Relaxed point defects in Dy2O3 (P-3m1)

Each is one defect in a periodic cell, named by the atoms that it adds and removes. Nearby atoms may have rearranged, and its site needn't be the most stable one. Unless it was free, the lattice is the bulk crystal's, which may come from another functional.

One O vacancy (Dy28O41, charge -4), relaxed in r2SCAN:
69
Lattice="1.828 -9.4988 0 -7.3122 -6.3325 -5.8081 9.1402 -3.1663 -5.8081" pbc="T T T"
Dy 3.612 -16.974 -10.124
Dy 1.821 -13.865 -10.094
Dy 0.085 -10.61 -10.131
Dy 3.589 -10.533 -10.077
O 3.728 -14.798 -9.629
O 3.771 -8.389 -9.608
O -0.098 -14.744 -9.525
O 1.844 -11.74 -9.538
O 5.409 -13.789 -7.919
O -0.118 -10.473 -7.881
O -1.815 -7.549 -7.898
O 5.463 -7.369 -7.855
O -1.806 -13.745 -7.819
O 3.711 -10.591 -7.773
O 7.297 -10.546 -7.813
O 1.79 -13.624 -7.744
Dy 3.557 -14.858 -7.366
Dy 0.072 -14.907 -7.305
Dy 1.765 -11.462 -7.289
Dy 3.573 -8.447 -7.34
Dy 7.315 -8.391 -7.259
Dy 0.196 -8.325 -7.283
Dy -3.631 -14.813 -7.192
Dy 5.481 -11.703 -7.245
Dy -1.846 -11.615 -7.24
Dy -3.639 -8.49 -7.241
Dy 5.446 -5.252 -7.204
O 6.973 -12.848 -5.906
O -5.479 -9.532 -5.854
O 9.015 -9.185 -5.894
O -3.556 -6.407 -5.851
O -3.464 -12.587 -5.776
O 1.833 -9.502 -5.791
O -7.013 -6.561 -5.833
O -0.053 -6.322 -5.813
O 7.304 -6.327 -5.81
O 3.652 -12.632 -5.696
O -0.003 -12.516 -5.745
O -1.926 -9.553 -5.711
O 5.493 -9.485 -5.701
O 3.737 -6.317 -5.724
O 9.059 -11.683 -4.836
Dy 1.829 -7.379 -4.485
Dy -1.785 -13.629 -4.352
Dy -3.621 -10.566 -4.37
Dy 3.704 -10.55 -4.374
Dy -1.842 -7.39 -4.362
Dy 0.017 -4.156 -4.409
Dy 3.64 -4.246 -4.376
Dy 0.005 -10.495 -4.343
Dy 7.313 -10.495 -4.345
Dy 5.426 -7.373 -4.343
O -1.812 -5.263 -3.775
O -1.771 -11.557 -3.662
O 5.502 -11.636 -3.74
O 1.827 -11.543 -3.734
O -3.66 -8.443 -3.727
O 0.022 -8.385 -3.745
O 3.596 -8.416 -3.694
O 1.779 -5.327 -3.739
O 5.496 -5.277 -3.729
O 3.721 -10.565 -2.111
O 3.622 -4.26 -2.064
O -0.009 -4.162 -2.142
O 0.014 -10.492 -1.958
O 1.821 -7.398 -1.814
Dy 1.764 -5.245 -1.413
Dy 0.048 -2.076 -1.421
Dy -0.031 -8.408 -1.306

One O vacancy (Dy28O41, charge -3, atomic moments summing to 0.7 μB), relaxed in r2SCAN:
69
Lattice="1.828 -9.4988 0 -7.3122 -6.3325 -5.8081 9.1402 -3.1663 -5.8081" pbc="T T T"
Dy 0.047 -10.654 -10.179
Dy 3.607 -16.94 -10.114
Dy 1.822 -13.848 -10.096
Dy 3.632 -10.556 -10.12
O 3.726 -14.783 -9.636
O 3.728 -8.416 -9.568
O -0.093 -14.751 -9.53
O 1.847 -11.694 -9.534
O 5.401 -13.781 -7.918
O -0.067 -10.451 -7.926
O -1.824 -7.544 -7.888
O 5.477 -7.374 -7.86
O -1.793 -13.736 -7.812
O 1.801 -13.638 -7.753
O 3.673 -10.571 -7.811
O 7.293 -10.545 -7.794
Dy 3.568 -14.886 -7.365
Dy 0.07 -14.901 -7.307
Dy 1.775 -11.509 -7.272
Dy 3.632 -8.441 -7.298
Dy 7.327 -8.393 -7.255
Dy -3.631 -14.803 -7.196
Dy 5.463 -11.694 -7.237
Dy -1.823 -11.602 -7.245
Dy -3.646 -8.493 -7.248
Dy 0.158 -8.316 -7.244
Dy 5.434 -5.25 -7.222
O 6.976 -12.85 -5.91
O 9.046 -9.204 -5.887
O -3.485 -12.608 -5.782
O 0.005 -12.504 -5.764
O -5.472 -9.512 -5.846
O 1.83 -9.463 -5.789
O -7.005 -6.54 -5.841
O -3.581 -6.401 -5.828
O -0.026 -6.366 -5.82
O 3.69 -6.354 -5.754
O 7.297 -6.328 -5.789
O 3.636 -12.602 -5.716
O -1.896 -9.553 -5.723
O 5.467 -9.472 -5.724
O 9.076 -11.71 -4.805
Dy -1.81 -13.657 -4.355
Dy -3.617 -10.568 -4.372
Dy 3.702 -10.545 -4.367
Dy 1.823 -7.387 -4.38
Dy 3.634 -4.236 -4.382
Dy 0.013 -4.145 -4.398
Dy -0.003 -10.5 -4.337
Dy 7.329 -10.502 -4.336
Dy -1.842 -7.39 -4.346
Dy 5.43 -7.381 -4.34
O -1.809 -5.26 -3.783
O -1.778 -11.575 -3.675
O 5.504 -11.634 -3.747
O 1.826 -11.538 -3.733
O -3.648 -8.45 -3.72
O -0.001 -8.4 -3.723
O 3.616 -8.422 -3.683
O 1.778 -5.3 -3.745
O 5.481 -5.281 -3.735
O 3.723 -10.562 -2.109
O 3.632 -4.26 -2.061
O -0.006 -4.158 -2.13
O 0.005 -10.498 -1.947
O 1.817 -7.391 -1.905
Dy 1.772 -5.243 -1.418
Dy 0.053 -2.066 -1.429
Dy -0.028 -8.408 -1.303

One O vacancy (Dy28O41, charge -1, atomic moments summing to 0.7 μB), relaxed in r2SCAN:
69
Lattice="1.828 -9.4988 0 -7.3122 -6.3325 -5.8081 9.1402 -3.1663 -5.8081" pbc="T T T"
Dy 3.606 -16.867 -10.159
Dy 0.009 -10.607 -10.17
Dy 3.646 -10.545 -10.165
Dy 1.843 -13.776 -10.126
O 3.725 -14.756 -9.591
O 1.841 -11.635 -9.56
O 0 -8.522 -9.614
O -0.036 -14.747 -9.548
O 3.619 -8.418 -9.547
O 5.471 -13.726 -7.852
O -0.001 -10.541 -7.868
O 3.661 -10.538 -7.868
O 7.306 -10.548 -7.86
O 5.491 -7.395 -7.884
O -1.815 -13.727 -7.847
O 1.846 -13.663 -7.827
O -1.874 -7.414 -7.838
Dy 3.619 -14.861 -7.322
Dy 0.053 -14.793 -7.278
Dy -1.823 -11.606 -7.258
Dy 0.036 -8.368 -7.322
Dy 3.665 -8.433 -7.276
Dy 7.318 -8.434 -7.256
Dy 5.474 -5.279 -7.259
Dy 1.83 -11.572 -7.25
Dy 5.476 -11.619 -7.241
Dy -3.676 -8.458 -7.247
O 7.287 -12.681 -5.834
O -3.598 -12.64 -5.826
O 0.013 -12.634 -5.796
O 3.667 -12.585 -5.756
O -5.476 -9.5 -5.829
O -1.859 -9.521 -5.766
O 1.829 -9.468 -5.809
O 5.484 -9.49 -5.777
O 9.094 -9.462 -5.787
O 0.033 -6.364 -5.815
O 3.645 -6.376 -5.833
O -3.685 -6.336 -5.779
O 7.301 -6.344 -5.825
Dy -1.836 -13.722 -4.372
Dy -3.616 -10.542 -4.358
Dy 0.001 -10.545 -4.375
Dy 3.672 -10.55 -4.357
Dy -1.832 -7.394 -4.364
Dy 1.819 -7.391 -4.38
Dy 5.46 -7.395 -4.357
Dy 0.012 -4.198 -4.371
Dy 3.651 -4.203 -4.381
Dy 7.346 -10.528 -4.318
O -1.815 -5.275 -3.778
O 1.832 -5.275 -3.764
O 5.468 -5.285 -3.762
O -1.808 -11.616 -3.737
O 1.828 -11.594 -3.742
O 5.498 -11.606 -3.744
O -3.66 -8.434 -3.739
O -0.005 -8.44 -3.736
O 3.64 -8.432 -3.725
O -0.006 -10.55 -2.055
O 3.658 -10.548 -2.058
O 0.005 -4.221 -2.069
O 3.654 -4.225 -2.075
O 1.813 -7.381 -2.023
Dy -0.013 -8.452 -1.437
Dy 3.657 -8.434 -1.434
Dy 1.836 -5.265 -1.446
Dy 0.001 -2.102 -1.438
O 0.009 -0.068 -0.013

One O vacancy (Dy28O41, charge +1, atomic moments summing to 0.6 μB), loosely relaxed in r2SCAN:
69
Lattice="1.828 -9.4988 0 -7.3122 -6.3325 -5.8081 9.1402 -3.1663 -5.8081" pbc="T T T"
Dy 3.655 -16.88 -10.344
Dy 1.855 -13.724 -10.155
Dy 0.007 -10.518 -10.158
Dy 3.645 -10.517 -10.147
O 1.827 -11.602 -9.563
O 3.657 -14.876 -9.452
O 0.023 -14.78 -9.55
O 0.088 -8.382 -9.456
O 3.558 -8.391 -9.466
O -1.822 -13.726 -7.876
O -0.02 -10.547 -7.872
O 3.664 -10.549 -7.857
O 7.306 -10.545 -7.886
O 5.498 -7.405 -7.877
O 1.837 -13.695 -7.846
O 5.493 -13.705 -7.837
O -1.845 -7.379 -7.827
Dy 0.013 -14.756 -7.254
Dy -1.828 -11.619 -7.264
Dy 1.816 -11.582 -7.266
Dy 5.489 -11.595 -7.251
Dy 7.33 -8.435 -7.266
Dy 5.478 -5.303 -7.26
Dy 3.661 -14.745 -7.199
Dy -0.024 -8.451 -7.199
Dy -3.664 -8.449 -7.243
Dy 3.677 -8.449 -7.207
O 1.822 -9.41 -5.89
O 0.079 -6.362 -5.872
O 3.607 -6.378 -5.881
O -3.683 -12.675 -5.816
O 3.676 -12.686 -5.817
O -0.023 -12.647 -5.814
O 7.376 -12.607 -5.767
O 10.95 -12.649 -5.809
O -5.488 -9.583 -5.778
O -1.801 -9.488 -5.829
O 5.457 -9.475 -5.829
O 9.155 -9.5 -5.812
O 7.331 -6.355 -5.823
O -3.74 -6.309 -5.767
Dy -1.862 -13.739 -4.357
Dy -0.04 -10.575 -4.365
Dy 3.676 -10.565 -4.354
Dy -1.848 -7.403 -4.356
Dy 1.826 -7.394 -4.38
Dy 5.514 -7.405 -4.361
Dy 0.001 -4.206 -4.372
Dy 3.666 -4.203 -4.357
Dy -3.694 -10.577 -4.335
Dy 7.356 -10.561 -4.333
O -1.857 -11.623 -3.751
O 1.822 -11.589 -3.788
O -3.673 -8.453 -3.762
O -0.009 -8.453 -3.776
O 3.664 -8.454 -3.769
O -1.824 -5.282 -3.799
O 1.839 -5.273 -3.781
O 5.487 -5.285 -3.79
O 5.503 -11.598 -3.748
O -0.018 -10.57 -2.069
O 3.645 -10.578 -2.054
O 1.824 -7.391 -2.058
O 0 -4.21 -2.096
O 3.664 -4.215 -2.072
Dy -0.016 -8.454 -1.484
Dy 3.664 -8.456 -1.481
Dy 1.829 -5.263 -1.488
Dy -0.023 -2.117 -1.448
